Relaxed structures from a DFT study of the etch step (*N)2SiF2 + HF(g) + MeOH(g) → (*N)SiF3 + *NH + CH3OH(g) (HF breaking the Si-N back bond, with MeOH as the proton's relay; once the site has reacted with 1 HF; the site also has a dative bond to *NH2) on β-Si3N4(0001) with 6.0 NH2 and 6.0 NH per nm²

They can include metastable forms, forms that only their symmetry keeps from distorting, and reference structures, such as a clean host or a free molecule. Many lattices were held, and may come from another functional. Learned potentials proposed many of the starting structures, and made any amorphous part.

A slab (1 C, 3 F, 49 H, 68 N, 1 O and 45 Si atoms), relaxed in r2SCAN+rVV10 with the first 60 atoms held:
167
Lattice="13.1581 0 0 -6.5791 11.3953 0 0 0 25" pbc="T T F"
H 10.907 0.976 6
H 6.859 1.361 6
H 1.971 1.461 6
H 4.328 4.775 6
H 0.28 5.159 6
H 8.55 5.26 6
H -2.251 8.573 6
H 6.859 8.958 6
H 1.971 9.058 6
H 4.546 1.866 6.36
H -0.657 2.727 6.36
H 9.269 3.005 6.359
H -2.033 5.664 6.36
H 5.922 6.525 6.36
H 2.689 6.803 6.359
H 4.546 9.463 6.36
H -0.657 10.323 6.36
H -3.89 10.602 6.359
N 8.772 0 7.197
Si 10.487 0.212 7.197
Si 7.731 1.379 7.197
Si 1.52 2.207 7.197
N -0.203 2.392 7.197
N 4.609 2.426 7.197
N 8.752 2.779 7.197
N 2.193 3.798 7.197
Si 3.908 4.011 7.197
Si 1.152 5.177 7.197
Si 8.099 6.006 7.197
N -1.97 6.225 7.197
N 6.376 6.191 7.197
N 2.173 6.577 7.197
N -4.386 7.597 7.197
Si -2.672 7.809 7.197
Si 7.731 8.975 7.197
Si 1.52 9.804 7.197
N -0.203 9.989 7.197
N 4.609 10.023 7.197
N -4.406 10.375 7.197
N 4.386 0 8.649
N 10.985 1.02 8.649
N 1.97 1.372 8.649
N 6.783 1.406 8.649
Si 5.059 1.591 8.649
Si -1.152 2.42 8.649
Si 9.251 3.586 8.649
N -2.193 3.799 8.649
N 4.406 4.818 8.649
N 0.203 5.205 8.649
N 8.549 5.171 8.649
Si -1.52 5.389 8.649
Si 5.427 6.218 8.649
Si 2.672 7.384 8.649
N 4.386 7.597 8.649
N -2.173 8.617 8.649
N 1.97 8.969 8.649
N 6.782 9.003 8.649
Si 5.059 9.188 8.649
Si -1.152 10.017 8.649
Si -3.908 11.183 8.649
Si 10.503 0.194 10.104
Si 7.746 1.375 10.096
Si 1.511 2.192 10.136
N -0.219 2.408 10.096
N 4.624 2.424 10.088
N 8.759 2.785 10.09
N 2.19 3.786 10.146
Si 3.91 4.002 10.103
Si 1.159 5.179 10.101
Si 8.075 6.012 10.097
N -1.952 6.227 10.083
N 6.349 6.181 10.097
N 2.175 6.585 10.093
N 8.77 7.596 10.114
Si -2.669 7.808 10.102
Si 7.739 8.986 10.099
Si 1.506 9.798 10.104
N -0.216 9.99 10.092
N 4.628 10.011 10.097
N -4.388 10.382 10.098
N 2.208 11.386 10.128
N 6.818 1.394 11.545
Si 5.106 1.602 11.54
Si -1.224 2.455 11.49
Si 9.212 3.618 11.543
N 8.507 5.183 11.55
Si -1.51 5.413 11.541
N -2.175 8.611 11.549
N 6.799 9 11.549
N 4.4 0.024 11.623
N 11.01 1.007 11.569
N 1.901 1.345 11.603
N 10.928 3.834 11.604
N 4.358 4.817 11.561
N 0.214 5.182 11.559
Si 5.399 6.2 11.557
Si 2.667 7.389 11.557
N 4.382 7.599 11.644
N 1.946 8.96 11.559
Si 5.086 9.178 11.555
Si -1.168 10.013 11.553
Si -3.894 11.189 11.561
N 4.686 2.514 12.905
N 8.735 2.732 12.92
N 6.408 6.231 12.938
N -2.024 6.272 12.913
N 2.194 6.476 12.93
N -0.159 10.018 12.933
N 4.574 10.047 12.934
N -4.345 10.28 12.928
Si 10.469 0.205 13.024
Si 7.717 1.364 13.028
N -0.267 2.598 12.976
Si 3.867 3.996 13.024
Si 1.16 5.127 13.021
Si 8.103 6.017 13.014
Si -2.694 7.845 13.032
Si 7.735 8.967 13.015
Si 1.533 9.803 13.017
N 8.763 7.596 13.143
N 8.771 0 13.163
Si 1.513 1.983 13.19
N 2.131 3.694 13.275
H -0.406 3.543 13.37
H -0.845 2.046 13.643
H -2.407 5.642 13.616
H 2.934 6.45 13.634
H 6.094 6.948 13.597
H 4.177 9.412 13.628
H -0.513 10.67 13.632
H 4.436 1.886 13.661
H 9.309 2.962 13.723
H -4.194 10.79 13.79
F 0.661 0.786 14.046
F 2.754 1.458 14.19
H 5.292 5.251 14.311
N 11.028 1.026 14.45
N 4.336 4.918 14.414
N 0.088 5.116 14.374
N 8.652 5.184 14.431
N 6.748 8.908 14.426
N 2.101 8.967 14.414
N 6.779 1.293 14.462
H -0.564 5.882 14.482
N -2.166 8.492 14.532
H 1.781 8.02 14.565
H -1.19 8.761 14.556
H 6.13 9.69 14.589
H 8.132 4.364 14.716
H 6.124 2.003 14.757
H 11.85 0.648 14.906
H -2.717 9.242 14.93
H 10.336 1.301 15.133
H 2.204 3.594 15.247
H 8.788 5.802 15.222
H 7.192 0.825 15.255
H 4.3 4.367 15.265
H 0.424 4.773 15.26
H 7.249 8.66 15.269
H 2.094 9.501 15.273
O 2.279 3.363 16.204
H 3.645 2.652 16.327
F 4.582 2.407 16.402
H 2.653 5.403 16.495
C 2.229 4.54 17.018
H 1.198 4.758 17.316
H 2.816 4.343 17.917

A slab (1 C, 3 F, 49 H, 68 N, 1 O and 45 Si atoms), relaxed in r2SCAN+rVV10 with the first 60 atoms held:
167
Lattice="13.1581 0 0 -6.5791 11.3953 0 0 0 25" pbc="T T F"
H 10.907 0.976 6
H 6.859 1.361 6
H 1.971 1.461 6
H 4.328 4.775 6
H 0.28 5.159 6
H 8.55 5.26 6
H -2.251 8.573 6
H 6.859 8.958 6
H 1.971 9.058 6
H 4.546 1.866 6.36
H -0.657 2.727 6.36
H 9.269 3.005 6.359
H -2.033 5.664 6.36
H 5.922 6.525 6.36
H 2.689 6.803 6.359
H 4.546 9.463 6.36
H -0.657 10.323 6.36
H -3.89 10.602 6.359
N 8.772 0 7.197
Si 10.487 0.212 7.197
Si 7.731 1.379 7.197
Si 1.52 2.207 7.197
N -0.203 2.392 7.197
N 4.609 2.426 7.197
N 8.752 2.779 7.197
N 2.193 3.798 7.197
Si 3.908 4.011 7.197
Si 1.152 5.177 7.197
Si 8.099 6.006 7.197
N -1.97 6.225 7.197
N 6.376 6.191 7.197
N 2.173 6.577 7.197
N -4.386 7.597 7.197
Si -2.672 7.809 7.197
Si 7.731 8.975 7.197
Si 1.52 9.804 7.197
N -0.203 9.989 7.197
N 4.609 10.023 7.197
N -4.406 10.375 7.197
N 4.386 0 8.649
N 10.985 1.02 8.649
N 1.97 1.372 8.649
N 6.783 1.406 8.649
Si 5.059 1.591 8.649
Si -1.152 2.42 8.649
Si 9.251 3.586 8.649
N -2.193 3.799 8.649
N 4.406 4.818 8.649
N 0.203 5.205 8.649
N 8.549 5.171 8.649
Si -1.52 5.389 8.649
Si 5.427 6.218 8.649
Si 2.672 7.384 8.649
N 4.386 7.597 8.649
N -2.173 8.617 8.649
N 1.97 8.969 8.649
N 6.782 9.003 8.649
Si 5.059 9.188 8.649
Si -1.152 10.017 8.649
Si -3.908 11.183 8.649
Si 10.498 0.197 10.103
Si 7.737 1.379 10.107
Si 1.51 2.195 10.122
N -0.222 2.413 10.106
N 4.619 2.417 10.092
N 8.757 2.787 10.095
Si 3.915 3.997 10.099
Si 1.162 5.184 10.099
Si 8.078 6.011 10.1
N -1.957 6.223 10.083
N 6.352 6.185 10.094
N 2.176 6.59 10.095
N 8.77 7.595 10.119
Si -2.669 7.807 10.102
Si 7.737 8.983 10.099
Si 1.507 9.802 10.103
N -0.213 9.985 10.089
N 4.63 10.015 10.098
N -4.381 10.37 10.086
N 2.204 11.391 10.13
N 2.191 3.789 10.164
Si -1.237 2.457 11.499
N 4.368 4.818 11.548
Si -1.52 5.413 11.542
N -2.16 8.593 11.549
Si -3.874 11.167 11.542
N 4.409 0.006 11.601
N 11 1.013 11.567
N 1.911 1.33 11.564
N 6.807 1.401 11.557
Si 5.092 1.586 11.551
Si 9.204 3.616 11.552
N 10.925 3.836 11.61
N 0.209 5.184 11.554
N 8.508 5.185 11.556
Si 5.403 6.212 11.553
Si 2.674 7.407 11.553
N 4.387 7.61 11.643
N 1.946 8.971 11.559
N 6.807 9.022 11.557
Si 5.091 9.194 11.565
Si -1.16 9.998 11.551
N 4.595 2.464 12.906
N 8.726 2.735 12.929
N 6.408 6.248 12.932
N -2.007 6.268 12.923
N 2.194 6.501 12.925
N -0.162 10.012 12.937
N 4.553 10.054 12.94
N -4.269 10.242 12.91
Si 10.452 0.218 13.024
N -0.302 2.597 13.028
Si 3.918 4.003 13.011
Si 1.13 5.192 13.013
Si 8.099 6.018 13.022
Si -2.685 7.841 13.04
Si 7.756 8.97 13.017
Si 1.53 9.811 13.022
Si 7.692 1.379 13.058
Si 1.357 1.832 13.119
N 8.773 7.589 13.149
N 8.755 0.012 13.168
N 2.115 3.705 13.285
H -0.381 3.554 13.409
F 0.442 0.496 13.594
H -2.347 5.638 13.646
H 2.928 6.443 13.636
H 6.097 6.966 13.59
H 4.133 9.414 13.617
H -0.519 10.67 13.629
H -0.94 2.059 13.688
H 4.444 1.943 13.769
H 9.142 3.115 13.771
H -4.072 10.732 13.775
F 2.406 1.444 14.285
H 2.15 3.692 14.345
H 5.229 5.328 14.309
N 11.033 1.063 14.436
N 4.307 4.915 14.407
N 0.135 5.1 14.41
N 6.765 8.923 14.419
N 2.106 8.979 14.417
N 6.765 1.311 14.487
N 8.608 5.176 14.45
N -2.147 8.471 14.541
H -0.498 5.859 14.621
H 1.805 8.028 14.581
H -1.167 8.729 14.565
H 6.136 9.7 14.564
H 6.036 1.933 14.846
H 7.984 4.454 14.793
H 11.751 0.579 14.962
H -2.684 9.215 14.965
H 10.329 1.427 15.064
H 7.152 0.76 15.241
H 4.37 4.232 15.183
H 0.564 4.701 15.238
H 8.825 5.812 15.21
H 7.245 8.672 15.273
H 2.116 9.513 15.276
F 4.476 2.574 15.788
H 3.09 2.949 16.018
O 2.171 3.414 16.107
H 2.813 5.317 16.697
C 2.316 4.42 17.094
H 1.323 4.705 17.462
H 2.901 4.052 17.944

A slab (1 C, 3 F, 49 H, 68 N, 1 O and 45 Si atoms), relaxed in r2SCAN+rVV10 with the first 60 atoms held:
167
Lattice="13.1581 0 0 -6.5791 11.3953 0 0 0 25" pbc="T T F"
H 10.907 0.976 6
H 6.859 1.361 6
H 1.971 1.461 6
H 4.328 4.775 6
H 0.28 5.159 6
H 8.55 5.26 6
H -2.251 8.573 6
H 6.859 8.958 6
H 1.971 9.058 6
H 4.546 1.866 6.36
H -0.657 2.727 6.36
H 9.269 3.005 6.359
H -2.033 5.664 6.36
H 5.922 6.525 6.36
H 2.689 6.803 6.359
H 4.546 9.463 6.36
H -0.657 10.323 6.36
H -3.89 10.602 6.359
N 8.772 0 7.197
Si 10.487 0.212 7.197
Si 7.731 1.379 7.197
Si 1.52 2.207 7.197
N -0.203 2.392 7.197
N 4.609 2.426 7.197
N 8.752 2.779 7.197
N 2.193 3.798 7.197
Si 3.908 4.011 7.197
Si 1.152 5.177 7.197
Si 8.099 6.006 7.197
N -1.97 6.225 7.197
N 6.376 6.191 7.197
N 2.173 6.577 7.197
N -4.386 7.597 7.197
Si -2.672 7.809 7.197
Si 7.731 8.975 7.197
Si 1.52 9.804 7.197
N -0.203 9.989 7.197
N 4.609 10.023 7.197
N -4.406 10.375 7.197
N 4.386 0 8.649
N 10.985 1.02 8.649
N 1.97 1.372 8.649
N 6.783 1.406 8.649
Si 5.059 1.591 8.649
Si -1.152 2.42 8.649
Si 9.251 3.586 8.649
N -2.193 3.799 8.649
N 4.406 4.818 8.649
N 0.203 5.205 8.649
N 8.549 5.171 8.649
Si -1.52 5.389 8.649
Si 5.427 6.218 8.649
Si 2.672 7.384 8.649
N 4.386 7.597 8.649
N -2.173 8.617 8.649
N 1.97 8.969 8.649
N 6.782 9.003 8.649
Si 5.059 9.188 8.649
Si -1.152 10.017 8.649
Si -3.908 11.183 8.649
Si 10.498 0.195 10.104
Si 7.735 1.38 10.108
Si 1.51 2.196 10.121
N -0.223 2.413 10.108
N 4.616 2.413 10.094
N 8.754 2.788 10.093
Si 3.915 3.995 10.099
Si 1.162 5.185 10.098
Si 8.078 6.011 10.101
N -1.959 6.219 10.084
N 6.353 6.185 10.094
N 2.175 6.59 10.095
N 8.771 7.596 10.128
Si -2.666 7.804 10.102
Si 7.739 8.986 10.102
Si 1.508 9.802 10.103
N -0.212 9.985 10.088
N 4.631 10.015 10.098
N -4.384 10.371 10.077
N 2.202 11.392 10.131
N 2.191 3.79 10.163
Si -1.239 2.452 11.501
Si 9.203 3.614 11.55
N 4.372 4.811 11.549
Si -1.518 5.407 11.543
Si -3.879 11.163 11.536
N 10.997 1.01 11.57
N 1.908 1.323 11.558
N 6.802 1.405 11.559
Si 5.084 1.58 11.555
N 10.923 3.832 11.612
N 0.209 5.188 11.554
N 8.509 5.185 11.558
Si 5.403 6.208 11.553
Si 2.675 7.408 11.552
N 4.389 7.607 11.637
N -2.143 8.58 11.553
N 1.945 8.97 11.559
N 6.812 9.031 11.564
Si 5.093 9.192 11.565
Si -1.155 9.996 11.551
N -2.174 11.391 11.604
N 4.572 2.447 12.91
N 8.728 2.73 12.925
N -2.016 6.251 12.931
N 6.411 6.255 12.927
N 2.195 6.505 12.925
N -0.162 10.009 12.939
N 4.541 10.045 12.937
N -4.276 10.238 12.888
Si 10.451 0.21 13.025
N -0.309 2.591 13.035
Si 3.911 3.995 13.012
Si 1.138 5.188 13.01
Si 8.097 6.014 13.025
Si -2.677 7.831 13.029
Si 7.761 8.97 13.026
Si 1.53 9.808 13.025
Si 7.688 1.376 13.059
Si 1.317 1.775 13.111
N 8.753 0.01 13.171
N -4.376 7.581 13.188
N 2.118 3.709 13.272
H -0.363 3.551 13.418
F 0.374 0.443 13.502
H -2.403 5.612 13.625
H 2.936 6.436 13.63
H 6.097 6.973 13.586
H 4.121 9.404 13.613
H -0.522 10.67 13.628
H -0.956 2.067 13.694
H -3.622 10.335 13.659
H 4.41 1.928 13.773
H 9.228 3.033 13.752
F 2.291 1.452 14.338
H 2.141 3.681 14.326
H 5.241 5.312 14.302
N 11.025 1.051 14.444
N 4.315 4.911 14.402
N 0.138 5.09 14.404
N 8.601 5.153 14.447
N -2.208 8.678 14.447
N 6.745 8.906 14.415
N 2.105 8.976 14.419
N 6.762 1.317 14.488
H 6.125 9.695 14.54
H -0.509 5.84 14.599
H 1.816 8.022 14.581
H -1.234 8.878 14.617
H 8.026 4.359 14.709
H 6.021 1.929 14.837
H 11.771 0.582 14.945
H 10.318 1.365 15.095
H 7.149 0.772 15.245
H 4.368 4.227 15.179
H 0.574 4.705 15.237
H 8.681 5.77 15.247
H -2.714 8.474 15.296
H 7.233 8.697 15.277
H 2.133 9.507 15.279
F 4.448 2.569 15.77
H 3.062 2.974 16.038
O 2.158 3.457 16.145
H 2.904 5.324 16.727
C 2.344 4.464 17.123
H 1.362 4.815 17.462
H 2.882 4.073 17.994

A slab (1 C, 3 F, 49 H, 68 N, 1 O and 45 Si atoms), relaxed in r2SCAN+rVV10 with the first 60 atoms held:
167
Lattice="13.1581 0 0 -6.5791 11.3953 0 0 0 25" pbc="T T F"
H 10.907 0.976 6
H 6.859 1.361 6
H 1.971 1.461 6
H 4.328 4.775 6
H 0.28 5.159 6
H 8.55 5.26 6
H -2.251 8.573 6
H 6.859 8.958 6
H 1.971 9.058 6
H 4.546 1.866 6.36
H -0.657 2.727 6.36
H 9.269 3.005 6.359
H -2.033 5.664 6.36
H 5.922 6.525 6.36
H 2.689 6.803 6.359
H 4.546 9.463 6.36
H -0.657 10.323 6.36
H -3.89 10.602 6.359
N 8.772 0 7.197
Si 10.487 0.212 7.197
Si 7.731 1.379 7.197
Si 1.52 2.207 7.197
N -0.203 2.392 7.197
N 4.609 2.426 7.197
N 8.752 2.779 7.197
N 2.193 3.798 7.197
Si 3.908 4.011 7.197
Si 1.152 5.177 7.197
Si 8.099 6.006 7.197
N -1.97 6.225 7.197
N 6.376 6.191 7.197
N 2.173 6.577 7.197
N -4.386 7.597 7.197
Si -2.672 7.809 7.197
Si 7.731 8.975 7.197
Si 1.52 9.804 7.197
N -0.203 9.989 7.197
N 4.609 10.023 7.197
N -4.406 10.375 7.197
N 4.386 0 8.649
N 10.985 1.02 8.649
N 1.97 1.372 8.649
N 6.783 1.406 8.649
Si 5.059 1.591 8.649
Si -1.152 2.42 8.649
Si 9.251 3.586 8.649
N -2.193 3.799 8.649
N 4.406 4.818 8.649
N 0.203 5.205 8.649
N 8.549 5.171 8.649
Si -1.52 5.389 8.649
Si 5.427 6.218 8.649
Si 2.672 7.384 8.649
N 4.386 7.597 8.649
N -2.173 8.617 8.649
N 1.97 8.969 8.649
N 6.782 9.003 8.649
Si 5.059 9.188 8.649
Si -1.152 10.017 8.649
Si -3.908 11.183 8.649
N -4.332 10.293 10.045
N 8.775 0.022 10.126
Si 10.493 0.208 10.107
Si 7.733 1.408 10.116
Si 1.498 2.189 10.122
N -0.225 2.412 10.1
N 4.596 2.409 10.092
N 8.768 2.808 10.108
Si 3.906 4.002 10.11
Si 1.156 5.192 10.125
Si 8.082 5.998 10.1
N -1.954 6.216 10.102
N 6.361 6.19 10.087
N 2.177 6.595 10.098
N 8.766 7.582 10.131
Si -2.672 7.799 10.098
Si 7.728 8.958 10.095
Si 1.518 9.824 10.092
N -0.204 9.988 10.078
N 4.618 10.022 10.088
N 2.181 3.779 10.177
Si -3.8 11.117 11.437
N 1.85 1.173 11.49
Si -1.195 2.424 11.526
N 4.377 4.832 11.547
Si 5.404 6.218 11.541
Si 2.667 7.442 11.546
N -2.186 8.635 11.541
N 1.95 9.007 11.543
Si -1.123 10 11.54
N 11.004 1.005 11.577
N 6.787 1.455 11.562
Si 5.067 1.616 11.574
Si 9.239 3.623 11.577
N 0.23 5.245 11.597
N 8.552 5.204 11.559
Si -1.491 5.415 11.58
N 4.388 7.614 11.616
N 6.792 9.086 11.557
Si 5.055 9.203 11.561
N -2.143 11.389 11.608
N -2.182 3.816 11.69
H 0.746 3.108 12.769
N -0.001 2.377 12.868
N 4.479 2.461 12.899
N -2.018 6.302 12.941
N 6.442 6.28 12.886
N -0.158 10.007 12.936
N 4.448 10.025 12.921
N -4.469 10.505 12.948
Si 10.436 0.229 13.044
Si 1.138 0.911 13.026
N 8.722 2.765 12.955
Si 3.91 4.057 13.039
Si 8.127 6.076 13
N 2.162 6.663 12.966
Si -2.67 7.875 13.022
Si 7.693 9.009 13.034
Si 1.538 9.834 13.02
Si 7.673 1.409 13.06
Si 1.136 5.317 13.103
N -4.378 7.685 13.142
N 8.733 0.046 13.159
N 2.191 3.977 13.312
F 13.049 0.038 13.533
H 2.932 6.574 13.634
H 6.052 6.87 13.619
H 4.015 9.385 13.588
H -0.503 10.705 13.6
H -0.485 2.602 13.741
H 9.436 2.805 13.678
H -2.384 5.677 13.66
H -3.728 10.462 13.659
H 4.322 1.985 13.8
F 1.911 1.333 14.342
H 2.078 3.576 14.254
N 4.489 4.92 14.418
H 5.494 5.048 14.4
N 8.662 5.268 14.428
N -2.283 8.814 14.407
N 6.739 8.885 14.443
N 10.868 1.147 14.453
N 6.711 1.302 14.463
N 0.129 5.171 14.477
N 2.096 9.053 14.453
H 8.278 4.345 14.592
H -1.32 9.045 14.603
H -0.542 5.88 14.724
H 1.791 8.113 14.656
H 6.049 9.584 14.667
H 5.925 1.867 14.796
H 11.744 0.969 14.921
H 10.129 1.22 15.14
H 7.112 0.783 15.231
H 4.293 4.31 15.217
H -2.797 8.597 15.25
H 0.571 4.739 15.283
H 8.603 5.823 15.272
H 7.182 8.502 15.265
H 2.104 9.635 15.28
F 4.272 2.321 15.598
H 2.916 2.792 16.016
O 2.048 3.278 16.245
H 2.857 5.107 16.875
C 2.351 4.208 17.264
H 1.418 4.525 17.743
H 2.994 3.765 18.034

A slab (1 C, 3 F, 49 H, 68 N, 1 O and 45 Si atoms), relaxed in r2SCAN+rVV10 with the first 60 atoms held:
167
Lattice="13.1581 0 0 -6.5791 11.3953 0 0 0 25" pbc="T T F"
H 10.907 0.976 6
H 6.859 1.361 6
H 1.971 1.461 6
H 4.328 4.775 6
H 0.28 5.159 6
H 8.55 5.26 6
H -2.251 8.573 6
H 6.859 8.958 6
H 1.971 9.058 6
H 4.546 1.866 6.36
H -0.657 2.727 6.36
H 9.269 3.005 6.359
H -2.033 5.664 6.36
H 5.922 6.525 6.36
H 2.689 6.803 6.359
H 4.546 9.463 6.36
H -0.657 10.323 6.36
H -3.89 10.602 6.359
N 8.772 0 7.197
Si 10.487 0.212 7.197
Si 7.731 1.379 7.197
Si 1.52 2.207 7.197
N -0.203 2.392 7.197
N 4.609 2.426 7.197
N 8.752 2.779 7.197
N 2.193 3.798 7.197
Si 3.908 4.011 7.197
Si 1.152 5.177 7.197
Si 8.099 6.006 7.197
N -1.97 6.225 7.197
N 6.376 6.191 7.197
N 2.173 6.577 7.197
N -4.386 7.597 7.197
Si -2.672 7.809 7.197
Si 7.731 8.975 7.197
Si 1.52 9.804 7.197
N -0.203 9.989 7.197
N 4.609 10.023 7.197
N -4.406 10.375 7.197
N 4.386 0 8.649
N 10.985 1.02 8.649
N 1.97 1.372 8.649
N 6.783 1.406 8.649
Si 5.059 1.591 8.649
Si -1.152 2.42 8.649
Si 9.251 3.586 8.649
N -2.193 3.799 8.649
N 4.406 4.818 8.649
N 0.203 5.205 8.649
N 8.549 5.171 8.649
Si -1.52 5.389 8.649
Si 5.427 6.218 8.649
Si 2.672 7.384 8.649
N 4.386 7.597 8.649
N -2.173 8.617 8.649
N 1.97 8.969 8.649
N 6.782 9.003 8.649
Si 5.059 9.188 8.649
Si -1.152 10.017 8.649
Si -3.908 11.183 8.649
N 8.772 0.018 10.118
Si 10.488 0.197 10.101
Si 7.735 1.407 10.112
Si 1.499 2.193 10.12
N -0.226 2.409 10.097
N 4.602 2.415 10.087
N 8.765 2.81 10.106
Si 3.912 4.003 10.116
Si 1.16 5.191 10.124
Si 8.082 6.004 10.097
N -1.952 6.218 10.097
N 6.359 6.19 10.091
N 2.182 6.594 10.102
N 8.762 7.588 10.121
Si -2.675 7.803 10.105
Si 7.728 8.965 10.101
Si 1.513 9.821 10.093
N -0.205 9.985 10.079
N 4.618 10.016 10.091
N -4.34 10.305 10.053
N 2.186 3.782 10.178
Si -3.804 11.135 11.443
N 1.847 1.195 11.5
Si -1.22 2.409 11.505
Si 2.673 7.449 11.545
N 1.939 9.006 11.55
Si -1.137 9.997 11.535
N 4.434 0 11.558
N 10.993 0.99 11.572
N 6.793 1.462 11.558
Si 5.078 1.605 11.552
Si 9.231 3.634 11.569
N 4.402 4.812 11.571
N 0.234 5.232 11.603
N 8.553 5.218 11.558
Si -1.493 5.4 11.563
Si 5.416 6.217 11.553
N 4.396 7.613 11.622
N -2.191 8.629 11.553
N 6.804 9.109 11.575
Si 5.066 9.206 11.571
N -2.188 3.807 11.666
H 0.634 3.13 12.726
N -0.044 2.364 12.855
N 4.455 2.423 12.895
N 8.721 2.779 12.945
N -2.028 6.257 12.923
N 6.453 6.282 12.902
N -0.181 10.024 12.929
N 4.444 10.02 12.931
Si 10.421 0.221 13.042
Si 1.121 0.896 13.025
Si 8.146 6.109 13
N 2.186 6.642 12.957
Si 1.504 9.84 13.022
N -4.459 10.57 12.983
N 8.72 0.037 13.132
Si 7.692 1.416 13.058
Si 3.934 4.037 13.06
Si 1.143 5.315 13.104
N -4.356 7.718 13.117
Si -2.635 7.842 13.056
Si 7.729 9.05 13.05
N 2.223 4.005 13.355
F 13.026 0.047 13.556
H -2.429 5.633 13.623
H 2.953 6.579 13.628
H 6.079 6.901 13.621
H 3.998 9.38 13.589
H 4.222 1.786 13.655
H -0.554 2.564 13.721
H 9.396 2.868 13.699
H -0.712 10.428 13.703
H -3.692 10.689 13.714
H 2.024 3.352 14.106
F 1.811 1.416 14.376
N 4.54 4.872 14.444
N 8.703 5.314 14.424
N 10.841 1.148 14.451
N 6.86 1.529 14.541
H 5.541 5.018 14.473
N 0.113 5.211 14.473
N 6.771 8.89 14.457
N 2.057 9.054 14.455
H -0.643 5.869 14.59
H 1.754 8.109 14.642
N -2.093 8.443 14.555
H -1.084 8.389 14.648
F -2.429 11.191 14.637
H 6.219 2.303 14.671
H 8.3 4.422 14.678
H 6.071 9.579 14.681
H -2.356 9.396 14.826
H 6.399 0.713 14.925
H 11.676 0.894 14.959
H 10.069 1.241 15.102
H 8.832 5.909 15.232
H 4.249 4.393 15.293
H 0.584 5.028 15.35
H 7.259 8.559 15.278
H 2.023 9.63 15.286
H 4.095 1.111 15.54
O 4.134 1.992 16.001
H 2.325 1.67 16.994
C 3.386 1.88 17.192
H 3.456 2.829 17.732
H 3.774 1.089 17.849
